Relaxed point defects in CdBe2Se3 (Fdd2)

Each is one defect in a periodic cell, named by the atoms that it adds and removes. Nearby atoms may have rearranged, and its site needn't be the most stable one. Unless it was free, the lattice is the bulk crystal's, which may come from another functional.

One interstitial Cd atom (Be24Cd13Se36, charge +2), loosely relaxed in r2SCAN:
73
Lattice="0 0 -10.7676 0 11.6879 -5.3838 11.7255 0 -5.3838" pbc="T T T"
Cd 9.746 9.891 -18.853
Se 9.995 7.63 -17.561
Se 5.903 11.194 -17.208
Cd 7.788 7.764 -16.233
Be 11.707 7.864 -16.195
Be 3.865 11.654 -16.126
Be 7.877 11.668 -16.09
Se 11.507 9.776 -14.961
Se 11.465 1.769 -14.862
Se 8.026 1.926 -14.943
Se 3.664 9.736 -14.949
Cd 5.813 3.768 -14.849
Se 0.225 9.937 -14.832
Se 8.055 9.91 -14.795
Se 7.854 5.618 -14.681
Se 3.957 6.13 -14.672
Be 1.94 9.681 -13.467
Be 9.789 9.682 -13.463
Cd 5.812 9.877 -13.491
Be 9.801 1.997 -13.434
Be 1.926 5.831 -13.45
Be 9.855 5.867 -13.413
Be 5.888 5.976 -13.348
Cd 5.914 1.526 -13.241
Se 2.183 3.932 -12.258
Se 9.958 3.935 -12.258
Se 1.735 7.75 -12.275
Se 9.563 7.761 -12.247
Se 5.685 4.068 -12.117
Se 6.062 7.682 -12.086
Se 9.798 11.362 -11.952
Se 9.759 0.323 -11.94
Se 2.005 11.363 -11.941
Be 3.884 3.842 -10.78
Be 11.694 3.848 -10.78
Be 7.831 7.853 -10.773
Be 0.025 11.686 -10.766
Be 7.813 11.658 -10.802
Be 11.721 11.685 -10.767
Cd 0.056 4.029 -10.737
Cd 7.904 4.022 -10.7
Cd 3.827 7.711 -10.729
Cd 11.695 7.698 -10.748
Se 4.132 1.905 -9.581
Se 7.601 9.781 -9.564
Se 7.611 1.768 -9.442
Se 4.121 9.964 -9.427
Se 3.885 5.528 -9.278
Se 11.722 5.534 -9.291
Se 0.011 6.198 -9.3
Se 7.843 6.177 -9.263
Cd 1.962 1.715 -8.145
Cd 9.848 1.77 -8.099
Be 5.871 1.942 -8.11
Be 1.926 5.887 -8.129
Be 5.859 5.878 -8.118
Be 9.797 5.875 -8.098
Be 5.856 9.651 -8.116
Cd 1.896 9.862 -8.068
Se 1.532 4.04 -6.959
Se 6.083 3.933 -6.894
Se 5.626 7.738 -6.901
Se 9.639 4.068 -6.841
Se 2.16 7.598 -6.77
Se 5.849 0.315 -6.579
Cd 3.625 4.143 -5.7
Be 8.007 3.891 -5.496
Be 3.943 0.008 -5.389
Be 3.894 7.841 -5.439
Se 0.265 1.923 -4.2
Se 3.747 1.853 -4.095
Be 1.977 2.019 -2.693
Se 1.94 0.325 -1.199

One interstitial Be atom (Be25Cd12Se36, charge +2), relaxed in r2SCAN:
73
Lattice="0 0 -10.7676 0 11.6879 -5.3838 11.7255 0 -5.3838" pbc="T T T"
Cd 9.713 9.847 -18.815
Se 9.98 7.614 -17.519
Se 5.781 11.428 -17.444
Cd 7.773 7.66 -16.163
Be 11.704 7.83 -16.168
Be 3.908 7.855 -16.158
Se 8.098 1.933 -14.983
Se 3.678 9.784 -14.952
Se 11.447 9.783 -14.985
Se 11.547 1.777 -14.879
Se 7.996 9.942 -14.88
Se 0.196 9.893 -14.842
Se 7.788 5.551 -14.636
Se 3.941 6.2 -14.619
Be 9.83 2.029 -13.494
Be 1.939 5.858 -13.471
Be 9.774 5.857 -13.47
Be 1.94 9.715 -13.481
Be 9.715 9.685 -13.499
Cd 5.812 9.895 -13.473
Cd 6.066 2.033 -13.446
Be 5.877 5.901 -13.435
Se 2.194 3.943 -12.265
Se 10.023 3.942 -12.275
Se 1.71 7.784 -12.271
Se 9.522 7.776 -12.279
Se 5.656 4.158 -12.093
Se 6.06 7.679 -12.124
Se 9.808 0.34 -11.982
Se 1.985 11.382 -11.962
Se 9.734 11.376 -11.986
Be 3.917 3.864 -10.767
Cd 0.04 4.058 -10.79
Cd 7.906 4.078 -10.768
Cd 3.835 7.551 -10.827
Cd 11.633 7.637 -10.768
Be 7.803 7.859 -10.777
Be 3.92 0.012 -10.701
Be 8.061 0.087 -10.652
Be 11.444 11.626 -10.622
Se 4.146 1.929 -9.569
Se 7.587 9.794 -9.562
Se 7.625 1.822 -9.463
Se 4.068 9.953 -9.435
Se 11.7 5.525 -9.257
Se 0.035 6.169 -9.255
Se 7.849 6.196 -9.261
Se 3.881 5.526 -9.23
Cd 2.003 1.815 -8.086
Be 5.886 2.005 -8.099
Be 5.886 5.857 -8.088
Be 9.774 5.862 -8.068
Be 5.868 9.646 -8.119
Cd 1.754 9.69 -8.06
Cd 9.826 1.872 -8.049
Be 1.944 5.819 -8.048
Se 6.114 3.936 -6.885
Se 5.634 7.773 -6.882
Se 9.558 4.106 -6.756
Se 1.751 4.036 -6.742
Se 2.159 7.562 -6.708
Se 5.841 0.337 -6.582
Be 3.916 0.015 -5.46
Cd 3.981 4.17 -5.453
Be 0.032 0.018 -5.384
Be 7.789 0.009 -5.385
Be 0.017 3.856 -5.388
Be 7.845 3.887 -5.397
Se 0.236 1.919 -4.172
Se 3.76 1.772 -4.061
Be 1.964 2.067 -2.738
Be 3.926 0.018 -2.613
Se 2.078 0.29 -1.301

Se in place of one Cd atom (Be24Cd11Se37, charge +2), relaxed in r2SCAN:
72
Lattice="0 0 -10.7676 0 11.6879 -5.3838 11.7255 0 -5.3838" pbc="T T T"
Cd 9.708 9.87 -18.866
Se 9.965 7.623 -17.533
Se 5.903 11.362 -17.347
Be 11.719 7.873 -16.25
Se 11.711 3.983 -16.166
Be 3.938 11.672 -16.165
Be 7.803 3.828 -16.059
Cd 7.753 7.687 -16.148
Se 3.685 9.765 -14.978
Se 11.502 9.751 -14.978
Se 11.506 1.752 -14.858
Se 8.029 1.897 -14.933
Se 8.03 9.926 -14.847
Se 0.21 9.974 -14.84
Se 3.914 6.156 -14.664
Se 7.767 5.539 -14.64
Be 9.73 2.018 -13.452
Be 1.933 5.91 -13.506
Be 1.96 9.722 -13.504
Be 9.756 9.677 -13.509
Cd 5.819 9.86 -13.467
Cd 5.878 1.799 -13.442
Be 9.694 5.832 -13.442
Be 5.826 5.861 -13.441
Se 2.188 3.935 -12.26
Se 9.984 3.934 -12.27
Se 1.742 7.786 -12.288
Se 9.559 7.754 -12.282
Se 5.577 4.069 -12.169
Se 6.076 7.612 -12.143
Se 9.776 0.316 -11.98
Se 9.799 11.347 -11.971
Se 1.988 11.386 -11.972
Be 7.824 -0.001 -10.77
Cd 7.809 4.031 -10.798
Cd 3.871 7.683 -10.762
Cd 11.674 7.704 -10.758
Be 7.814 7.831 -10.796
Be 0.019 11.679 -10.807
Be 7.808 11.666 -10.778
Be 3.951 3.847 -10.699
Se 4.149 1.906 -9.564
Se 7.591 9.757 -9.585
Se 7.607 1.784 -9.473
Se 4.125 9.936 -9.463
Se 11.704 5.533 -9.278
Se 7.868 6.143 -9.263
Se 0.009 6.18 -9.293
Se 3.907 5.537 -9.247
Cd 9.822 1.725 -8.145
Cd 2.044 1.831 -8.053
Be 5.903 1.975 -8.086
Be 2.007 5.829 -8.056
Be 5.897 5.861 -8.069
Be 9.815 5.901 -8.093
Be 5.851 9.692 -8.105
Cd 1.92 9.863 -8.108
Se 6.176 3.93 -6.89
Se 5.634 7.761 -6.886
Se 1.745 4.07 -6.78
Se 2.132 7.617 -6.783
Se 9.577 4.039 -6.731
Se 5.852 0.312 -6.579
Be 0.02 11.644 -5.48
Be 3.921 0.01 -5.382
Be 0.017 3.855 -5.417
Cd 3.984 4.033 -5.42
Be 3.884 7.836 -5.426
Se 0.234 1.916 -4.212
Se 3.701 1.799 -4.089
Be 1.961 1.938 -2.754
Se 1.948 0.317 -1.211

Se in place of one Cd atom (Be24Cd11Se37, charge +1, atomic moments summing to 0.7 μB), loosely relaxed in r2SCAN:
72
Lattice="0 0 -10.7676 0 11.6879 -5.3838 11.7255 0 -5.3838" pbc="T T T"
Cd 9.727 9.882 -18.868
Se 9.983 7.633 -17.541
Se 5.904 11.37 -17.347
Cd 7.766 7.683 -16.164
Be 3.928 11.678 -16.172
Be 7.786 3.844 -16.111
Se 11.362 3.988 -15.908
Se 8.035 1.906 -14.957
Se 3.696 9.769 -14.976
Se 11.509 9.784 -14.976
Se 0.222 9.911 -14.852
Se 11.499 1.652 -14.838
Se 8.03 9.918 -14.843
Se 7.787 5.547 -14.654
Se 3.935 6.163 -14.664
Cd 5.887 1.818 -13.454
Be 9.754 1.975 -13.47
Be 1.963 5.842 -13.465
Be 5.852 5.852 -13.451
Be 9.745 5.862 -13.462
Be 1.964 9.7 -13.503
Be 9.76 9.687 -13.504
Cd 5.819 9.852 -13.46
Se 2.196 3.93 -12.267
Se 10.005 3.927 -12.298
Se 1.748 7.774 -12.289
Se 9.548 7.763 -12.27
Se 5.63 4.077 -12.157
Se 6.079 7.606 -12.139
Se 9.759 0.315 -11.956
Se 1.987 11.385 -11.986
Se 9.804 11.352 -11.975
Be 0.009 7.895 -10.854
Be 7.824 0 -10.756
Be 3.915 3.85 -10.776
Cd 7.854 4.028 -10.802
Cd 3.869 7.678 -10.767
Cd 11.686 7.652 -10.774
Be 7.814 7.835 -10.792
Be 7.808 11.677 -10.788
Se 4.155 1.91 -9.586
Se 7.593 9.768 -9.585
Se 7.624 1.789 -9.459
Se 4.13 9.929 -9.467
Se 3.904 5.536 -9.273
Se 11.71 5.514 -9.268
Se 7.873 6.145 -9.26
Se 0.028 6.267 -9.276
Cd 9.848 1.743 -8.132
Cd 2.034 1.836 -8.094
Be 5.893 1.987 -8.101
Be 2.004 5.846 -8.079
Be 5.878 5.849 -8.084
Be 9.824 5.897 -8.09
Be 5.854 9.699 -8.105
Cd 1.926 9.867 -8.099
Se 6.118 3.93 -6.886
Se 5.641 7.76 -6.897
Se 9.537 4.043 -6.755
Se 1.735 4.077 -6.8
Se 2.162 7.617 -6.781
Se 5.846 0.318 -6.589
Be 0.031 11.612 -5.458
Be 0.023 0.009 -5.414
Be 3.916 0.005 -5.388
Be 0.014 3.853 -5.426
Cd 3.948 4.029 -5.402
Be 3.901 7.836 -5.419
Se 0.245 1.925 -4.209
Se 3.703 1.781 -4.09
Be 1.982 2.007 -2.719
Se 1.947 0.32 -1.212

Se in place of one Be atom (Be23Cd12Se37, charge +2), relaxed in r2SCAN:
72
Lattice="0 0 -10.7676 0 11.6879 -5.3838 11.7255 0 -5.3838" pbc="T T T"
Cd 9.704 9.906 -18.854
Se 9.971 7.646 -17.544
Se 5.912 11.361 -17.342
Cd 7.747 7.729 -16.173
Be 11.716 7.833 -16.205
Be 0.015 11.684 -16.138
Be 3.966 11.654 -16.139
Se 8.01 1.902 -15
Se 11.496 9.726 -14.968
Se 3.703 9.751 -14.955
Se 11.507 1.789 -14.873
Se 0.216 9.948 -14.801
Se 8.032 9.942 -14.841
Se 7.75 5.558 -14.707
Se 3.951 6.165 -14.664
Be 9.749 1.923 -13.578
Be 9.721 5.982 -13.609
Be 1.972 9.685 -13.491
Be 9.749 9.705 -13.493
Cd 5.831 9.845 -13.454
Cd 5.914 1.805 -13.447
Be 2.097 5.859 -13.397
Be 5.864 5.85 -13.445
Se 9.752 4.001 -12.555
Se 2.197 3.918 -12.263
Se 1.753 7.764 -12.259
Se 9.514 7.776 -12.292
Se 5.628 4.068 -12.166
Se 6.057 7.602 -12.134
Se 9.776 0.358 -11.953
Se 1.997 11.346 -11.949
Se 9.808 11.338 -11.937
Cd 11.656 7.819 -10.856
Be 7.831 0.008 -10.772
Be 3.922 3.834 -10.786
Se 11.689 3.794 -10.778
Cd 0.044 4.03 -10.799
Cd 7.789 4.036 -10.753
Be 7.784 7.848 -10.791
Be 0.015 11.58 -10.805
Be 3.937 11.676 -10.764
Be 7.802 11.663 -10.793
Cd 3.877 7.68 -10.729
Se 4.159 1.908 -9.575
Se 7.582 9.768 -9.581
Se 7.615 1.785 -9.477
Se 4.125 9.927 -9.445
Se 0.007 6.18 -9.318
Se 7.823 6.167 -9.277
Se 3.852 5.497 -9.242
Cd 1.995 1.662 -8.18
Be 5.89 1.978 -8.099
Be 5.85 5.845 -8.068
Be 1.913 5.985 -8.149
Be 5.854 9.694 -8.099
Cd 1.908 9.894 -8.098
Cd 9.72 1.794 -7.994
Be 9.655 5.874 -8.015
Se 6.09 3.922 -6.903
Se 1.864 4.08 -6.908
Se 5.622 7.758 -6.895
Se 9.556 4.086 -6.772
Se 2.155 7.637 -6.765
Se 5.841 0.306 -6.59
Be 7.82 3.85 -5.428
Be 3.904 7.845 -5.415
Cd 4.051 4.002 -5.304
Se 3.712 1.761 -4.076
Se 0.288 1.604 -3.925
Se 0.018 5.772 -3.749
Be 2.095 1.934 -2.602
Se 1.983 0.278 -1.13

Cd in place of one Se atom (Be24Cd13Se35, charge +2), relaxed in r2SCAN:
72
Lattice="0 0 -10.7676 0 11.6879 -5.3838 11.7255 0 -5.3838" pbc="T T T"
Cd 9.711 9.901 -18.891
Se 9.947 7.627 -17.55
Se 5.912 11.367 -17.355
Be 11.714 8.166 -16.511
Be 3.935 11.686 -16.191
Cd 7.753 7.704 -16.122
Se 8.042 1.889 -14.97
Se 11.514 9.746 -14.978
Se 3.69 9.772 -14.999
Se 0.216 9.921 -14.855
Se 11.519 1.775 -14.84
Se 8.014 9.932 -14.836
Se 7.644 5.511 -14.681
Se 3.876 6.161 -14.681
Cd 5.902 1.799 -13.478
Be 9.77 1.959 -13.509
Be 1.944 5.835 -13.484
Be 1.968 9.727 -13.527
Be 9.733 9.703 -13.521
Cd 5.798 9.871 -13.457
Be 5.749 5.846 -13.449
Be 9.193 5.725 -13.187
Se 9.972 3.914 -12.283
Se 9.558 7.714 -12.311
Se 1.774 7.777 -12.304
Se 2.179 3.953 -12.243
Se 5.638 4.056 -12.172
Se 6.057 7.609 -12.159
Se 9.761 0.311 -11.966
Se 9.808 11.349 -11.983
Se 1.989 11.364 -11.966
Be 7.827 0.005 -10.768
Be 3.947 3.805 -10.8
Cd 0.048 4.015 -10.766
Be 7.766 7.829 -10.778
Be 7.816 11.673 -10.806
Cd 7.801 3.98 -10.737
Cd 3.878 7.709 -10.741
Cd 11.677 7.66 -10.729
Se 4.158 1.901 -9.591
Se 7.589 9.758 -9.603
Se 4.145 9.938 -9.455
Se 7.632 1.757 -9.439
Se 4.029 5.519 -9.303
Se 11.702 5.519 -9.265
Se 7.887 6.151 -9.286
Cd 0.011 6.311 -9.037
Cd 2.026 1.763 -8.126
Be 5.891 1.978 -8.103
Be 5.961 5.843 -8.073
Be 9.788 5.839 -8.081
Be 5.869 9.695 -8.095
Cd 1.95 9.925 -8.115
Cd 9.825 1.844 -8.048
Be 2.516 5.724 -7.79
Se 6.1 3.917 -6.888
Se 5.647 7.753 -6.888
Se 1.732 4.026 -6.797
Se 2.135 7.605 -6.827
Se 9.568 4.109 -6.722
Se 5.839 0.318 -6.584
Be 0.017 0.041 -5.434
Be 3.921 0.011 -5.388
Be 7.812 3.798 -5.408
Be 0.007 3.87 -5.389
Cd 3.979 3.984 -5.366
Be 3.906 7.849 -5.417
Se 0.219 1.929 -4.2
Se 3.689 1.767 -4.069
Be 1.962 1.997 -2.717
Se 1.93 0.327 -1.199
Be 0.002 0.001 -0.021

Cd in place of one Se atom (Be24Cd13Se35, charge +4), loosely relaxed in r2SCAN:
72
Lattice="0 0 -10.7676 0 11.6879 -5.3838 11.7255 0 -5.3838" pbc="T T T"
Cd 9.686 9.877 -18.806
Se 9.982 7.593 -17.471
Se 5.895 11.404 -17.356
Be 3.949 7.897 -16.151
Cd 7.745 7.732 -16.116
Se 8.025 1.889 -15.002
Se 3.687 9.809 -15.006
Se 11.539 9.831 -15.028
Se 8.021 9.961 -14.864
Se 11.495 1.748 -14.816
Se 0.203 10.014 -14.781
Se 7.56 5.507 -14.733
Se 3.867 6.213 -14.677
Be 9.782 9.76 -13.622
Cd 5.891 1.804 -13.498
Be 9.717 1.922 -13.544
Be 1.948 5.883 -13.49
Be 2.003 9.762 -13.513
Cd 5.808 9.918 -13.483
Be 5.737 5.857 -13.442
Be 9.001 5.698 -13.187
Se 9.718 7.652 -12.515
Se 9.92 3.904 -12.292
Se 2.227 3.996 -12.273
Se 1.797 7.816 -12.314
Se 5.633 4.068 -12.191
Se 6.117 7.647 -12.178
Se 9.754 0.35 -11.965
Se 9.811 11.325 -11.998
Se 2.008 11.408 -11.971
Be 0.019 8.34 -11.216
Cd 0.03 3.659 -11.08
Be 3.934 0.029 -10.822
Be 7.813 0.031 -10.795
Be 3.967 3.822 -10.795
Cd 3.908 7.77 -10.767
Be 7.811 11.681 -10.842
Cd 7.727 4.008 -10.686
Be 7.516 7.865 -10.55
Cd 11.657 7.807 -10.544
Se 4.171 1.93 -9.611
Se 7.587 9.801 -9.559
Se 7.611 1.768 -9.456
Se 4.161 9.976 -9.461
Se 11.704 5.545 -9.275
Se 4.088 5.57 -9.337
Se 7.897 6.171 -9.243
Cd 2.041 1.727 -8.199
Cd 1.954 9.997 -8.164
Cd 9.779 1.818 -8.071
Be 5.88 1.986 -8.112
Be 5.967 5.863 -8.052
Be 9.812 5.864 -8.057
Be 5.852 9.739 -8.069
Be 2.758 5.785 -7.708
Cd 0.004 5.997 -7.573
Se 6.08 3.925 -6.907
Se 1.746 4.061 -6.863
Se 5.639 7.782 -6.885
Se 2.132 7.658 -6.835
Se 9.521 4.117 -6.748
Se 5.842 0.337 -6.593
Be 3.936 0.037 -5.41
Be 11.713 0.009 -5.425
Be 0.026 0.084 -5.448
Be 7.777 3.783 -5.419
Be 0.001 3.84 -5.329
Cd 4.053 4.025 -5.294
Se 0.214 1.956 -4.181
Se 3.682 1.796 -4.102
Be 1.985 2.026 -2.731
Se 1.925 0.361 -1.203

Cd in place of one Se atom (Be24Cd13Se35, charge -2), loosely relaxed in r2SCAN:
72
Lattice="0 0 -10.7676 0 11.6879 -5.3838 11.7255 0 -5.3838" pbc="T T T"
Cd 10.04 9.449 -19.242
Se 10.003 7.516 -17.434
Se 5.953 11.38 -17.391
Be 7.918 11.654 -16.267
Cd 7.755 7.646 -16.171
Se 11.56 1.743 -14.965
Se 8.063 1.881 -14.989
Se 3.697 9.791 -15.005
Cd 0.625 10.16 -15.046
Se 11.559 9.761 -14.9
Se 8.019 9.917 -14.914
Se 7.762 5.48 -14.684
Se 3.971 6.176 -14.666
Be 9.729 9.679 -13.566
Cd 5.939 1.84 -13.46
Be 9.84 1.865 -13.544
Be 9.761 5.79 -13.523
Be 1.975 5.92 -13.492
Cd 5.839 9.838 -13.5
Be 5.851 5.84 -13.445
Be 2.041 9.786 -13.242
Se 9.423 7.705 -12.436
Se 10.014 3.851 -12.325
Se 2.22 4.042 -12.296
Se 1.775 7.803 -12.23
Se 9.843 0.114 -12.119
Se 5.687 4.079 -12.134
Se 5.976 7.61 -12.127
Se 9.747 11.385 -12.024
Se 2.082 11.424 -11.818
Be 3.978 0.054 -10.853
Be 7.766 7.855 -10.863
Be 3.949 3.896 -10.796
Cd 0.079 4.048 -10.786
Cd 7.915 4.027 -10.781
Be 0.029 11.645 -10.775
Be 7.797 11.659 -10.81
Be 0.027 7.842 -10.743
Cd 3.839 7.833 -10.594
Be 3.961 11.672 -10.61
Cd 11.296 7.819 -10.538
Se 4.174 1.931 -9.591
Se 7.571 9.758 -9.601
Se 7.647 1.738 -9.544
Se 3.91 5.547 -9.269
Se 0.058 6.152 -9.253
Se 7.895 6.177 -9.3
Se 3.915 9.992 -9.208
Be 5.798 9.71 -8.167
Cd 2.005 1.681 -8.144
Cd 9.83 1.811 -8.14
Be 5.917 1.949 -8.14
Be 5.905 5.841 -8.13
Be 1.975 5.804 -8.035
Be 9.844 5.804 -8.049
Cd 1.045 9.802 -7.091
Se 6.145 3.905 -6.956
Se 5.644 7.745 -6.925
Se 1.748 3.967 -6.84
Se 9.584 4.021 -6.775
Se 5.835 0.283 -6.587
Se 2.111 7.444 -6.628
Cd 3.976 4.133 -5.521
Be 0.038 3.83 -5.444
Be 7.842 3.813 -5.432
Be 3.899 7.821 -5.448
Se 0.253 1.916 -4.235
Se 3.823 1.921 -4.174
Se 0.006 5.48 -3.904
Be 2.104 2.172 -2.855
Se 2.17 0.595 -1.392
Be 0.191 0.224 -0.417

Cd in place of one Se atom (Be24Cd13Se35, charge -4), loosely relaxed in r2SCAN:
72
Lattice="0 0 -10.7676 0 11.6879 -5.3838 11.7255 0 -5.3838" pbc="T T T"
Cd 9.833 10.164 -19.343
Se 10.072 7.795 -17.664
Se 6.097 11.359 -17.382
Cd 7.909 7.648 -16.283
Se 7.964 1.915 -14.953
Se 11.312 1.895 -14.976
Se 3.888 9.726 -15.012
Cd 0.528 9.937 -14.932
Se 8.062 9.87 -14.912
Se 11.574 9.792 -14.834
Se 7.773 5.557 -14.671
Se 3.938 6.133 -14.7
Se 11.722 6.207 -14.656
Be 5.83 5.839 -13.464
Be 9.758 5.875 -13.466
Be 9.726 9.667 -13.518
Cd 5.926 9.821 -13.457
Cd 5.837 1.808 -13.441
Be 9.765 2.024 -13.448
Be 2.001 5.871 -13.434
Be 2.132 9.663 -13.329
Se 9.536 7.746 -12.274
Se 2.237 3.985 -12.237
Se 9.982 3.958 -12.243
Se 1.842 7.726 -12.155
Se 2.475 0.503 -12.107
Se 5.673 4.068 -12.141
Se 5.995 7.578 -12.114
Se 9.411 11.453 -12.103
Se 9.83 0.345 -11.917
Se 2.053 11.365 -11.81
Be 4.19 0.044 -10.853
Be 7.954 0.006 -10.773
Cd 0.063 4.108 -10.798
Be 7.78 7.834 -10.844
Be 0.004 7.903 -10.777
Be 7.585 11.675 -10.813
Be 3.961 3.825 -10.749
Cd 7.865 4.014 -10.745
Be 0.095 11.649 -10.706
Be 3.859 11.663 -10.595
Cd 3.87 7.832 -10.518
Be 10.899 11.559 -10.516
Se 7.418 9.734 -9.643
Se 4.145 1.901 -9.51
Se 7.593 1.769 -9.44
Se 3.947 5.501 -9.271
Se 7.884 6.179 -9.292
Se 3.895 10.005 -9.171
Cd 1.788 0.602 -8.989
Cd 9.859 1.93 -8.118
Be 5.84 1.98 -8.066
Be 5.902 5.828 -8.111
Be 9.843 5.936 -8.069
Be 5.771 9.68 -8.14
Be 1.963 5.763 -8.012
Se 1.67 3.842 -7.003
Se 6.112 3.929 -6.89
Se 2.25 7.567 -6.878
Se 5.701 7.719 -6.902
Cd 0.835 10.114 -6.881
Se 9.542 4.158 -6.767
Se 5.701 0.281 -6.579
Cd 3.804 4.126 -5.635
Be 0.12 3.801 -5.455
Be 3.916 7.8 -5.481
Be 7.819 3.856 -5.391
Cd 0.059 7.629 -5.227
Se 3.79 1.951 -4.212
Se 0.311 1.892 -4.142
Se 0.039 5.389 -3.844
Be 2.186 2.08 -2.747

Cd in place of one Se atom (Be24Cd13Se35, charge +1, atomic moments summing to 0.5 μB), relaxed in r2SCAN:
72
Lattice="0 0 -10.7676 0 11.6879 -5.3838 11.7255 0 -5.3838" pbc="T T T"
Cd 9.715 9.907 -18.886
Se 9.949 7.633 -17.545
Se 5.904 11.371 -17.339
Be 11.714 8.148 -16.488
Be 3.928 11.681 -16.177
Cd 7.744 7.688 -16.12
Se 8.053 1.907 -14.969
Se 11.496 9.728 -14.955
Se 3.678 9.751 -15.011
Se 0.209 9.915 -14.866
Se 11.527 1.79 -14.847
Se 8.01 9.929 -14.837
Se 7.635 5.533 -14.663
Se 3.88 6.157 -14.686
Cd 11.605 6.251 -14.393
Cd 5.91 1.796 -13.484
Be 9.787 1.995 -13.499
Be 1.946 5.82 -13.507
Be 1.956 9.715 -13.535
Be 9.705 9.698 -13.472
Cd 5.789 9.848 -13.467
Be 5.764 5.845 -13.447
Be 9.372 5.859 -13.342
Se 2.225 3.923 -12.298
Se 9.975 3.94 -12.288
Se 1.761 7.766 -12.315
Se 5.669 4.046 -12.175
Se 9.474 7.788 -12.219
Se 6.032 7.609 -12.138
Se 9.767 0.322 -11.96
Se 1.985 11.347 -11.967
Se 9.802 11.378 -11.97
Be 7.833 0.016 -10.752
Be 3.974 3.803 -10.821
Cd 11.663 7.654 -10.772
Be 3.92 11.681 -10.772
Be 7.816 11.685 -10.789
Cd 7.843 4.004 -10.749
Cd 0.204 4.072 -10.688
Cd 3.846 7.672 -10.725
Be 7.749 7.852 -10.744
Se 4.152 1.897 -9.586
Se 7.571 9.78 -9.568
Se 4.127 9.923 -9.451
Se 7.644 1.772 -9.428
Se 4.051 5.483 -9.307
Se 11.702 5.52 -9.278
Se 7.887 6.152 -9.255
Cd 2.017 1.772 -8.099
Be 5.896 1.973 -8.102
Be 5.957 5.825 -8.069
Be 9.801 5.828 -8.059
Be 5.851 9.701 -8.084
Cd 1.934 9.883 -8.086
Cd 9.837 1.891 -8.017
Be 2.298 5.697 -8.047
Se 6.131 3.905 -6.88
Se 2.113 7.549 -6.868
Se 5.632 7.752 -6.894
Se 1.76 4.022 -6.781
Se 5.841 0.303 -6.586
Se 9.655 4.13 -6.648
Be 3.873 7.814 -5.451
Be 0.012 0.021 -5.417
Be 7.845 3.84 -5.391
Be 0.005 3.863 -5.423
Cd 3.989 3.99 -5.384
Se 0.218 1.919 -4.206
Se 3.7 1.755 -4.087
Be 1.97 1.979 -2.739
Se 1.932 0.321 -1.2
Be 0.001 0.013 -0.01

Cd in place of one Se atom (Be24Cd13Se35, charge -1, atomic moments summing to 0.5 μB), loosely relaxed in r2SCAN:
72
Lattice="0 0 -10.7676 0 11.6879 -5.3838 11.7255 0 -5.3838" pbc="T T T"
Cd 9.927 9.435 -19.266
Se 9.967 7.51 -17.434
Se 5.918 11.36 -17.379
Be 7.919 11.633 -16.276
Be 11.724 7.834 -16.154
Cd 7.723 7.641 -16.148
Se 8.051 1.89 -14.977
Se 11.54 9.77 -14.971
Se 11.535 1.905 -14.931
Se 3.777 9.777 -14.945
Se 8.084 9.914 -14.906
Cd 0.616 10.309 -14.857
Se 7.761 5.48 -14.668
Se 3.936 6.153 -14.675
Be 9.823 1.924 -13.535
Be 1.959 5.838 -13.49
Be 5.844 5.828 -13.462
Be 9.755 5.815 -13.487
Be 9.786 9.676 -13.527
Cd 5.927 9.862 -13.48
Cd 5.943 1.849 -13.431
Be 2.204 9.675 -13.27
Se 9.503 7.733 -12.371
Se 2.19 3.944 -12.284
Se 10.001 3.873 -12.29
Se 9.847 0.103 -12.188
Se 6.035 7.601 -12.167
Se 1.76 7.732 -12.236
Se 5.646 4.092 -12.114
Se 9.801 11.375 -12.003
Se 2.089 11.401 -11.883
Be 7.793 7.846 -10.855
Be 3.947 0.015 -10.8
Be 3.903 3.877 -10.771
Cd 7.887 4.048 -10.778
Cd 0.043 4.161 -10.808
Be 0.019 11.641 -10.843
Be 7.829 11.669 -10.794
Cd 3.873 7.661 -10.718
Cd 11.301 7.878 -10.379
Se 7.643 1.734 -9.577
Se 4.147 1.918 -9.591
Se 7.534 9.76 -9.616
Se 4.086 9.927 -9.423
Se 11.71 5.468 -9.26
Se 7.858 6.186 -9.281
Se 3.859 5.544 -9.206
Se 0.037 6.208 -9.221
Be 5.924 1.96 -8.164
Cd 1.978 1.765 -8.117
Cd 9.818 1.793 -8.148
Be 5.873 5.84 -8.1
Be 5.836 9.684 -8.124
Be 9.804 5.798 -8.045
Be 1.902 5.908 -7.953
Cd 1.883 9.816 -8.009
Se 6.118 3.899 -6.937
Se 5.588 7.75 -6.897
Se 1.736 4.048 -6.784
Se 9.557 4.009 -6.79
Se 5.872 0.321 -6.602
Se 1.953 7.658 -6.548
Cd 3.969 4.061 -5.469
Be 0.019 3.835 -5.415
Be 7.834 3.816 -5.427
Be 3.841 7.845 -5.402
Be 3.97 0.037 -5.326
Se 0.237 1.878 -4.258
Se 3.781 1.847 -4.107
Be 2.023 2.035 -2.809
Se 2.001 0.4 -1.306
Be 0.032 0.276 -0.226
